Relaxed structures: amorphous As27Ge25Ga18Se30

A learned potential made each cell by melting and quenching, and DFT then relaxed it at 0 K.

A cell of the glass, with its volume free (As26Ga18Ge24Se29), relaxed in r2SCAN+rVV10:
97
Lattice="13.4758 0 0 0 13.4758 0 0 0 13.4758" pbc="T T T"
Se 5.197 11.262 0.208
Ge 5.414 5.166 0.437
Ge 11.364 11.065 0.36
As 2.257 7.201 0.696
As 0.749 2.071 0.923
Ge 7.748 4.168 0.989
As 11.975 0.995 1.054
Ga 1.618 9.521 1.313
As 9.613 12.335 1.465
Se 11.804 7.484 1.705
Ge 12.701 9.776 1.951
As 8.282 10.303 2.048
Ga 0.472 6.322 2.103
Se 8.261 6.282 2.059
Se 11.213 3.685 2.187
Ge 0.122 3.912 2.485
Se 5.381 8.391 2.519
Se 7.921 2.47 2.679
Se 4.393 4.679 2.727
Ga 10.403 5.821 2.899
As 6.809 12.066 3.04
Ge 2.726 10.611 3.31
Se 1.739 13.051 3.405
Ga 5.136 10.461 3.802
Ge 10.266 12.041 3.817
Ga 6.177 3.477 3.881
Ga 5.138 6.682 4.113
As 12.169 10.51 4.225
Se 11.319 0.743 4.404
As 0.758 7.042 4.633
Ga 2.615 1.474 4.826
As 0.766 3.173 4.805
Ga 13.265 12.638 4.842
As 9.102 8.328 4.89
Se 5.183 1.485 4.952
As 8.156 12.191 5.133
Se 10.794 5.231 5.266
Ge 2.012 9.215 5.335
As 2.166 5.144 5.363
Se 6.487 5.211 5.598
Ga 8.65 6.301 6.102
Ge 12.218 7.025 6.115
As 4.07 7.994 6.068
Ge 7.691 9.915 6.118
As 5.25 10.129 6.22
As 10.855 9.009 6.538
Ga 10.559 1.192 6.663
Se 2.68 0.395 7.026
Se 8.454 2.596 7.027
Ga 6.214 1.561 7.188
Ge 0.599 12.609 7.176
Se 12.199 2.798 7.354
As 1.762 10.402 7.629
Ga 1.942 5.658 7.765
Se 10.447 12.79 8.115
Se 12.986 6.117 8.22
Se 6.377 12.932 8.307
Ge 3.102 7.771 8.418
Se 8.733 6.128 8.47
As 13.084 9.803 8.615
As 8.245 10.051 8.571
Se 5.04 3.096 8.681
Ge 9.847 8.2 8.696
Ga 2.971 1.839 8.95
Ge 12.611 13.262 9.129
Se 1.514 3.727 9.299
Ge 8.957 2.254 9.438
As 11.172 3.373 9.462
Se 5.146 6.941 9.563
Ga 6.47 8.981 9.846
Se 4.519 10.532 10.041
Ga 13.33 7.872 10.06
Ga 8.135 13.47 10.114
Ga 4.884 12.901 10.334
As 13.127 11.356 10.511
Se 2.703 0.311 10.709
Se 7.824 3.909 10.842
Ge 12.234 1.679 10.886
As 10.925 8.082 10.933
As 8.589 11.209 11.004
Ga 5.711 2.742 11.078
Ge 10.761 5.398 11.255
Ge 10.953 10.536 11.45
Ge 2.298 4.477 11.541
Se 6.417 0.546 11.85
Ge 1.042 6.67 12
Se 7.172 8.239 12.135
Ge 4.778 7.256 12.222
As 0.29 3.191 12.3
Ge 4.006 9.726 12.304
As 10.461 1.319 12.559
Se 1.862 10.6 12.656
As 4.088 3.325 12.764
Ge 9.59 3.697 12.788
As 12.662 5.284 12.877
Ge 7.397 10.499 13.209
Se 13.117 12.691 13.419

A cell of the glass, with its volume free (As27Ga17Ge25Se30), relaxed in r2SCAN+rVV10:
99
Lattice="13.4679 0 0 0 13.4679 0 0 0 13.4679" pbc="T T T"
Se 10.445 7.996 0.131
Ge 4.444 3.694 0.244
Ge 3.382 7.076 0.242
As 1.285 12.725 0.419
Se 11.292 1.435 0.528
Ga 12.722 7.203 0.476
As 6.271 2.021 0.926
Ga 10.617 3.62 1.395
Ge 10.915 11.417 1.443
Ge 6.822 13.059 1.433
Se 12.538 5.062 1.665
Se 0.24 9.119 1.666
Ga 12.704 13.115 1.681
As 3.995 5.169 2.092
Se 7.604 9.21 2.163
Ga 10.197 9.244 2.346
Se 4.179 8.383 2.559
As 9.064 12.561 2.602
As 6.291 5.719 2.748
As 1.121 2.903 2.894
Ga 7.003 3.365 2.891
Se 2.735 1.136 3.103
Se 5.194 12.475 3.062
Ga 1.927 8.546 3.343
Ga 5.642 10.164 3.37
As 9.405 3.297 3.542
Ge 10.047 0.9 3.94
Ge 2.468 4.645 3.935
Ge 12.507 0.503 4.013
Ge 11.997 5.39 4.273
As 10.806 8.089 4.44
As 0.927 6.473 4.452
As 8.624 6.987 4.476
Se 1.93 10.429 4.714
As 13.014 2.841 4.777
Se 6.404 2.138 4.944
Ge 8.475 11.399 4.885
Ga 4.038 1.709 5.006
As 5.442 5.928 5.062
Ge 8.906 4.841 5.655
Se 5.805 9.959 5.843
As 10.525 10.104 5.828
As 12.776 12.361 5.802
Se 9.178 0.117 6.054
Se 3.177 3.714 6.085
Ge 6.806 7.7 6.086
Se 3.836 13.135 6.34
Ge 6.614 4.13 6.548
Ga 3.315 9.61 6.468
Ga 0.928 3.1 6.811
Ge 1.132 6.807 6.898
Ga 1.436 12.908 6.875
Se 10.9 4.903 6.979
Ge 11.443 0.484 7.179
As 3.525 7.328 7.333
Se 12.966 8.425 7.579
As 9.343 9.036 7.745
Ga 10.922 7.123 8.051
Se 1.868 10.869 8.154
Se 0.489 4.957 8.259
As 6.185 7.306 8.398
Se 1.144 1.343 8.495
Se 7.918 1.581 8.596
As 4.804 13.26 8.577
Se 4.611 3.659 9.26
As 7.579 11.313 9.305
Se 11.145 12.584 9.299
Ge 3.382 1.53 9.603
Se 8.072 5.329 9.718
Ge 2.929 7.617 9.67
Ge 9.849 10.432 9.918
Ga 9.778 0.999 9.954
Ga 7.008 3.23 10.035
Ge 6.468 9.21 9.969
Ge 3.091 11.861 10.018
Se 11.442 2.737 10.214
Ge 0.466 7.784 10.301
Se 11.286 6.792 10.454
Ge 4.082 9.608 10.495
Ge 3.569 5.413 10.721
Ga 10.123 4.711 10.768
As 6.754 12.942 11.061
Se 13.37 9.939 11.237
As 1.41 4.339 11.459
As 0.546 0.054 11.647
Se 7.497 8.123 11.795
As 2.861 0.869 11.944
Se 8.813 0.355 12.149
Ge 12.915 2.325 12.297
Ge 7.637 2.582 12.435
As 1.118 6.586 12.429
As 5.207 5.75 12.495
Ge 10.11 10.372 12.702
Se 3.646 9.529 12.911
As 5.949 11.723 13.032
Se 9.131 4.457 13.112
Ga 1.273 10.353 13.161
As 2.22 2.869 13.262
Ga 7.695 10.043 13.265

A cell of the glass, with its volume free (As26Ga18Ge24Se29), relaxed in r2SCAN+rVV10:
97
Lattice="13.507 0 0 0 13.507 0 0 0 13.507" pbc="T T T"
As 13.219 1.049 0.236
As 9.156 1.916 0.329
Ge 11.342 4.44 0.638
Ge 7.335 11.47 0.627
Se 1.909 8.577 0.788
Ge 5.043 10.226 0.855
Se 3.302 1.662 1.246
Ge 7.637 3.712 1.156
Ge 11.215 8.681 1.159
Ge 1.62 13.439 1.208
Ga 0.609 6.558 1.336
Se 12.533 10.769 1.301
As 9.181 5.651 1.497
Ge 10.433 13.476 1.497
As 12.849 2.772 1.891
Ga 7.18 7.268 2.113
Se 9.057 9.273 2.075
Se 2.328 5.373 2.379
Ge 5.077 0.694 2.53
Ga 1.02 9.977 2.69
As 4.734 11.814 2.745
As 8.213 12.855 2.735
Se 5.18 8.563 2.789
As 12.298 7.242 2.903
Ge 6.737 2.457 3.106
As 2.182 12.116 3.249
As 11.719 1.152 3.371
Ge 1.272 3.43 3.392
As 9.321 4.616 3.723
Ge 9.143 10.945 3.918
As 4.841 3.59 4.202
As 7.3 5.82 4.481
As 0.121 8.524 4.472
Se 11.292 11.737 4.456
Ge 8.161 1.007 4.591
Ga 5.571 10.283 4.564
Ge 1.584 0.93 4.682
Ge 11.235 5.838 4.691
As 4.15 1.288 4.841
As 10.225 2.318 5.013
As 13.247 4.495 5.245
Ge 7.734 9.829 5.618
Se 3.482 6.997 5.839
Ga 1.1 6.51 5.87
Ge 11.784 9.69 5.866
Se 3.545 10.504 5.946
As 6.433 4.016 6.016
Ga 8.243 7.431 6.096
As 10.659 7.185 6.653
Ge 7.359 0.366 6.822
Se 1.365 0.236 7.122
Ga 4.596 5.239 7.052
As 4.98 0.926 7.153
Se 11.132 1.355 7.19
Se 0.12 10.615 7.233
Se 2.622 3.889 7.338
Ga 7.937 11.509 7.331
Ga 12.255 3.58 7.415
Ga 3.514 12.445 7.42
Ge 2.332 9.033 7.857
Se 0.298 7.008 8.119
Ga 8.845 1.737 8.22
Ge 7.575 6.446 8.284
As 10.997 5.44 8.398
Se 10.202 10.879 8.578
Ga 2.03 1.97 8.696
As 8.872 4.274 8.693
Ga 1.406 5.142 9.115
Se 5.477 5.756 9.267
Ga 12.592 11.091 9.361
Se 6.531 11.344 9.38
Se 0.005 3.163 9.492
Se 3.058 11.201 9.455
Ge 3.791 7.546 9.828
As 8.783 7.792 9.875
Ga 8.788 11.731 10.292
Se 9.28 0.564 10.515
Se 12.998 13.138 10.455
Se 3.244 1.33 10.59
Ga 7.037 9.288 10.637
Ga 1.85 12.901 10.718
Se 2.622 5.8 11.043
Se 13.317 9.244 10.966
As 6.536 3.225 11.22
Ge 8.777 4.276 11.154
Se 5.071 8.426 11.811
As 8.641 6.576 12
Ge 7.549 1.205 12.148
Ge 11.283 7.784 12.145
As 10.664 2.978 12.238
Se 8.695 10.311 12.232
Se 12.928 5.834 12.828
Se 5.978 13.141 12.836
Se 2.368 11.885 12.931
Ga 0.595 10.198 12.992
Ge 6.414 6.679 13.167
As 5.64 4.253 13.273

A cell of the glass, with its volume free (As28Ga18Ge26Se31), relaxed in r2SCAN+rVV10:
103
Lattice="13.7455 0 0 0 13.7455 0 0 0 13.7455" pbc="T T T"
Se 0.539 1.882 0.126
Ge 3.227 13.318 0.286
As 1.933 5.752 0.428
As 1.641 8.756 0.367
Se 12.382 5.65 0.625
Ge 5.278 1.031 0.777
As 7.832 9.353 0.762
Ge 6.846 11.593 0.847
Ga 2.232 3.411 0.959
Se 4.511 11.271 1.136
As 9.112 0.819 1.205
Se 11.569 9.283 1.447
As 5.644 6.169 1.771
Ga 13.189 11.142 1.794
Se 12.02 13.24 2.003
Ge 9.877 4.287 2.179
Ga 13.538 1.436 2.405
Ge 3.268 6.424 2.388
Ga 7.364 7.73 2.566
As 7.645 13.123 2.585
As 2.603 8.795 2.667
Ge 6.78 4.195 2.952
As 5.218 2.177 3.068
As 8.702 2.369 3.183
Ge 2.843 2.936 3.243
Se 12.216 3.341 3.207
As 9.204 11.381 3.291
Se 9.476 6.586 3.382
As 0.489 8.492 3.904
Se 1.499 1.094 4.032
Se 0.539 10.99 4.049
Ge 10.865 12.952 4.204
Ga 10.762 1.709 4.422
As 3.122 5.078 4.502
Se 6.584 8.672 4.674
As 0.738 5.626 4.874
Ga 7.62 10.921 5.12
Ga 5.764 0.952 5.224
Se 5.381 12.186 5.154
Se 6.577 4.768 5.346
Ga 7.956 6.674 5.35
Ge 12.262 11.332 5.494
As 11.455 9.027 5.667
Se 8.039 0.969 6.032
As 1.484 7.723 6.018
Se 4.084 2.092 6.502
Ge 10.404 4.431 6.749
Se 11.377 2.081 6.752
Ge 0.572 4.365 7.036
Ge 0.139 1.839 7.253
Ge 13.089 8.043 7.26
Se 8.52 11.33 7.27
Se 2.468 11.496 7.252
Se 8.972 7.214 7.512
Ga 9.98 9.506 7.517
Ge 4.673 12.248 7.51
Se 12.951 12.499 7.491
As 12.421 5.697 7.865
Se 5.149 8.758 7.99
Se 2.658 4.733 8.108
Ga 8.212 1.73 8.228
Ge 4.39 0.771 8.408
Se 5.803 5.522 8.79
Se 9.117 3.925 8.882
Ga 3.655 6.776 8.925
Ga 7.062 7.585 8.983
As 13.515 9.395 9.322
Ge 5.417 10.802 9.345
Ge 1.587 11.956 9.545
Ga 11.533 12.685 9.492
Se 6.314 1.583 9.719
Ge 13.042 2.179 9.685
As 11.175 10.117 9.696
Se 9.561 0.356 9.811
As 2.685 0.511 10.126
Ga 10.695 2.539 10.21
As 7.659 11.379 10.211
As 12.341 5.654 10.309
Ga 5.778 3.865 10.58
Ge 7.931 8.982 10.798
As 0.403 4.076 10.866
As 2.553 7.693 10.893
Se 13.044 0.075 10.985
Ge 0.035 7.592 10.995
As 3.642 10.971 11.03
As 3.475 3.567 11.351
As 10.288 8.538 11.42
As 4.294 13.218 11.719
Se 7.4 4.647 12.13
Ge 3.514 5.888 12.271
Ge 7.518 12.543 12.459
Se 10.569 2.998 12.7
Ge 6.468 8.552 12.651
Ga 12.891 3.709 12.907
Se 9.977 12.239 12.891
Ge 4.165 9.502 13.005
Ga 5.854 6.242 13.053
As 7.416 1.225 13.163
Ga 13.168 7.842 13.541
Ge 10.005 9.96 13.451
Se 4.395 3.159 13.618
Ge 9.941 5.333 13.56
Se 0.968 11.085 13.734

A cell of the glass, with its volume free (As26Ga18Ge24Se29), relaxed in r2SCAN+rVV10:
97
Lattice="13.449 0 0 0 13.449 0 0 0 13.449" pbc="T T T"
Se 11.736 7.295 0.018
Se 9.55 3.827 0.147
Ge 2.774 0.084 0.229
Se 4.457 1.922 0.157
Ga 2.388 9.596 0.187
Se 13.253 2.717 0.682
As 4.13 11.491 0.683
As 12.127 11.549 1.17
Se 2.45 5.595 1.301
As 6.345 9.038 1.306
Ge 10.36 9.559 1.384
Ga 10.859 5.576 1.451
Se 9.124 0.52 1.629
Ga 3.67 3.668 1.845
Ge 7.313 12.486 1.863
Ga 6.795 6.773 2.324
As 1.875 0.261 2.441
Se 1.374 9.305 2.353
Se 5.913 4.44 2.54
As 8.054 10.239 2.554
Se 9.173 6.588 2.975
Ga 13.038 12.884 3.032
As 3.954 11.864 3.147
As 12.298 4.728 3.274
As 5.745 0.103 3.373
As 2.723 2.174 3.559
Se 11.931 1.483 3.813
Ge 1.856 7.468 3.837
Se 8.681 2.826 4.363
Ga 4.656 9.819 4.439
Ga 10.149 4.819 4.506
Se 5.999 7.67 4.535
As 13.094 6.637 4.675
Se 11.024 9.29 4.671
Ge 4.8 3.854 4.798
Ge 0.668 2.524 4.877
Se 0.642 11.927 5.025
Ge 7.708 9.454 5.078
Ge 3.324 5.88 5.345
Se 9.249 12.364 5.527
Ga 6.815 12.822 5.469
Ga 10.184 1.194 5.569
Se 2.503 9.208 5.632
Ge 0.998 4.893 5.746
Ge 6.977 3.466 6.009
Ga 12.443 10.531 6.059
Ge 9.504 8.073 6.267
Se 3.484 13.171 6.34
Ga 1.222 0.61 6.417
Se 5.957 10.75 6.435
Se 10.298 5.488 6.865
As 6.791 1.273 7.078
As 3.498 7.625 7.18
Se 13.081 8.632 7.633
Se 3.851 3.408 7.735
Se 10.642 1.948 7.772
Ge 8.133 4.811 7.759
Ge 4.515 1.151 7.877
Se 11.861 12.032 7.884
As 0.185 5.012 8.018
As 6.709 6.791 7.967
Ga 9.473 11.389 7.978
Ge 1.354 7.121 8.42
As 9.887 9.066 8.558
As 0.507 1.088 8.72
Ga 8.62 1.158 8.744
Ga 1.636 3.235 8.79
Se 2.255 10.997 9.134
Ga 13.35 10.525 9.18
As 4.824 5.995 9.335
Ge 7.919 8.12 9.62
Se 8.179 12.481 9.636
As 8.081 3.467 9.902
Ge 2.08 13.194 10
As 4.486 0.34 10.195
As 6.16 9.613 10.462
Se 11.726 4.414 10.646
Ge 5.99 4.391 10.821
As 0.947 7.951 10.851
Se 2.361 3.917 11.098
Ge 4.334 2.566 11.25
Ge 4.957 7.594 11.255
As 12.559 9.72 11.303
Se 10.836 0.702 11.443
Ge 9.473 4.855 11.401
As 8.584 7.078 11.795
Ge 13.139 6.102 11.967
As 0.891 0.003 12.133
Ga 11.534 2.666 12.527
Ge 2.79 7.461 12.486
As 6.469 6.094 12.62
Se 9.564 10.559 12.563
Ge 7.136 10.12 12.668
Ge 0.478 11.08 12.858
As 6.207 12.348 13.128
Ga 1.021 4.486 13.186
Ga 10.393 12.825 13.392

A cell of the glass, with its volume free (As28Ga18Ge26Se31), relaxed in r2SCAN+rVV10:
103
Lattice="13.6923 0 0 0 13.6923 0 0 0 13.6923" pbc="T T T"
Ga 12.026 3.101 0.31
As 0.781 11.17 0.323
Ge 1.291 1.21 0.445
As 9.986 8.362 0.676
Ga 12.302 7.509 0.932
Ge 2.995 10.464 1.142
Se 7.082 5.632 1.601
Ge 9.557 12.635 1.56
Ge 8.864 1.357 1.748
Se 11.999 13.388 1.673
As 6.42 1.701 1.864
As 6.349 12.922 2.188
As 6.8 9.584 2.308
Se 13.333 2.955 2.391
Ga 8.271 7.622 2.363
Ga 13.196 11.324 2.412
Se 2.813 8.463 2.467
Ge 3.975 12.295 2.726
As 11.208 9.975 2.812
Se 3.389 4.67 2.883
As 2.573 0.652 3.076
As 10.006 4.274 3.081
Se 13.173 6.896 3.112
Ge 5.368 5.98 3.273
Ge 4.955 8.453 3.545
Ga 12.028 1.223 3.62
Ga 12.284 4.708 3.795
As 9.857 11.722 3.824
As 9.72 2.008 3.931
Ge 3.925 2.539 3.999
Se 1.211 11.229 4.154
As 6.295 2.194 4.362
Ga 11.579 8.248 4.424
As 7.839 10.473 4.417
As 6.864 12.719 4.62
Se 9.222 7.425 4.759
Ge 6.562 4.613 4.876
Ge 8.953 4.977 5.078
Ge 4.655 11.648 5.053
Ge 1.586 13.42 5.182
Ge 12.964 0.356 5.713
Se 2.336 6.599 5.754
As 5.02 9.346 5.808
Se 12.922 4.24 6.023
Se 2.896 2.718 6.198
Ge 11.902 11.851 6.396
Se 12.468 8.298 6.637
Ge 0.528 10.241 6.715
Ga 0.14 6.287 6.779
Ga 2.756 8.901 6.789
As 3.238 12.582 6.847
Se 9.709 13.138 6.912
Se 5.887 5.191 7.137
Ga 3.415 4.94 7.159
Se 9.496 4.045 7.291
Ga 4.301 1.052 7.525
Se 6.78 1.155 7.63
Ga 10.464 1.469 7.931
As 12.901 1.578 7.884
Se 8.154 9.824 8.01
Ga 7.324 3.486 8.309
Ge 12.678 12.881 8.587
Se 3.723 8.509 9.021
Ge 8.28 7.722 9.139
As 0.609 6.279 9.233
As 13.654 9.831 9.373
As 1.821 2.732 9.475
As 2.715 5.027 9.485
As 4.181 2.258 9.696
Ge 8.432 11.502 9.657
Ga 7.13 13.626 9.827
Ge 10.606 12.612 9.941
Se 0.783 12.003 10.016
Se 4.937 12.027 9.992
Se 11.082 4.095 10.125
Ge 1.686 8.289 10.142
Se 9.613 1.116 10.221
Ge 3.042 13.574 10.301
Se 7.138 4.01 10.622
Se 10.552 7.893 10.565
Ga 13.006 5.123 11.005
Ga 12.165 9.602 11.301
Ga 9.257 4.679 11.504
As 7.192 8.279 11.541
Ge 0.869 3.349 11.606
As 7.754 10.618 11.884
Se 4.526 6.046 11.99
Ge 4.867 1.871 12.123
As 6.888 0.49 12.229
Se 11.471 11.741 12.191
Se 13.077 1.598 12.339
Ge 9.173 7.016 12.429
Ge 5.618 11.959 12.441
As 1.986 7.722 12.528
As 3.732 9.624 12.588
Se 3.231 0.135 12.883
As 13.682 8.991 13.213
Se 12.131 5.494 13.283
As 5.416 7.882 13.28
Se 9.723 2.598 13.547
Ga 9.592 10.81 13.507
Ge 4.632 4.065 13.583
Se 2.072 3.683 13.679
